Relaxed crystal structures

Ti3Al3C5 (P63/mmc), relaxed in r2SCAN:
{"group": "P6_3/mmc", "cell": {"a": 3.211, "c": 26.214}, "sites": [["Ti", "2a", 0, 0, 0], ["Ti", "4f", "1/3", "2/3", 0.5903], ["Al", "2b", 0, 0, 0.25], ["Al", "4f", "1/3", "2/3", 0.1722], ["C", "2c", "1/3", "2/3", 0.25], ["C", "4e", 0, 0, 0.1449], ["C", "4f", "1/3", "2/3", 0.0475]]}

Ti7Al3C9 (P63/mmc), no spin, relaxed in r2SCAN:
{"group": "P6_3/mmc", "cell": {"a": 3.154, "c": 46.017}, "sites": [["Ti", "2a", 0, 0, 0], ["Ti", "4f", "1/3", "2/3", 0.5528], ["Ti", "4f", "1/3", "2/3", 0.1055], ["Ti", "4e", 0, 0, 0.1581], ["Al", "4f", "1/3", "2/3", 0.7054], ["Al", "2c", "1/3", "2/3", 0.25], ["C", "4f", "1/3", "2/3", 0.0267], ["C", "4e", 0, 0, 0.0801], ["C", "4f", "1/3", "2/3", 0.6339], ["C", "4f", "1/3", "2/3", 0.1893], ["C", "2d", "1/3", "2/3", 0.75]]}

Zr7Al3C9 (P63/mmc), no spin, relaxed in r2SCAN:
{"group": "P6_3/mmc", "cell": {"a": 3.345, "c": 49.328}, "sites": [["Zr", "2a", 0, 0, 0], ["Zr", "4f", "1/3", "2/3", 0.5546], ["Zr", "4f", "1/3", "2/3", 0.109], ["Zr", "4e", 0, 0, 0.1633], ["Al", "4f", "1/3", "2/3", 0.7093], ["Al", "2c", "1/3", "2/3", 0.25], ["C", "4f", "1/3", "2/3", 0.0275], ["C", "4e", 0, 0, 0.0827], ["C", "4f", "1/3", "2/3", 0.6382], ["C", "4f", "1/3", "2/3", 0.1953], ["C", "2d", "1/3", "2/3", 0.75]]}

Hf3Ga3C5 (P63/mmc), relaxed in r2SCAN:
{"group": "P6_3/mmc", "cell": {"a": 3.329, "c": 28.095}, "sites": [["Hf", "2a", 0, 0, 0], ["Hf", "4f", "1/3", "2/3", 0.5919], ["Ga", "2b", 0, 0, 0.25], ["Ga", "4f", "1/3", "2/3", 0.1729], ["C", "2c", "1/3", "2/3", 0.25], ["C", "4e", 0, 0, 0.1464], ["C", "4f", "1/3", "2/3", 0.0486]]}

Zr3Ga3C5 (P63/mmc), relaxed in r2SCAN:
{"group": "P6_3/mmc", "cell": {"a": 3.359, "c": 28.273}, "sites": [["Zr", "2a", 0, 0, 0], ["Zr", "4f", "1/3", "2/3", 0.5932], ["Ga", "2b", 0, 0, 0.25], ["Ga", "4f", "1/3", "2/3", 0.1737], ["C", "2c", "1/3", "2/3", 0.25], ["C", "4e", 0, 0, 0.1481], ["C", "4f", "1/3", "2/3", 0.0492]]}

Ti3Ga3C5 (P63/mmc), relaxed in r2SCAN:
{"group": "P6_3/mmc", "cell": {"a": 3.224, "c": 27.028}, "sites": [["Ti", "2a", 0, 0, 0], ["Ti", "4f", "1/3", "2/3", 0.5874], ["Ga", "2b", 0, 0, 0.25], ["Ga", "4f", "1/3", "2/3", 0.1684], ["C", "2c", "1/3", "2/3", 0.25], ["C", "4e", 0, 0, 0.1402], ["C", "4f", "1/3", "2/3", 0.0461]]}

Zr3Ga3C5 (P63/mmc), relaxed in PBEsol:
{"group": "P6_3/mmc", "cell": {"a": 3.342, "c": 28.034}, "sites": [["Zr", "2a", 0, 0, 0], ["Zr", "4f", "1/3", "2/3", 0.5931], ["Ga", "2b", 0, 0, 0.25], ["Ga", "4f", "1/3", "2/3", 0.1734], ["C", "2c", "1/3", "2/3", 0.25], ["C", "4e", 0, 0, 0.1475], ["C", "4f", "1/3", "2/3", 0.0489]]}
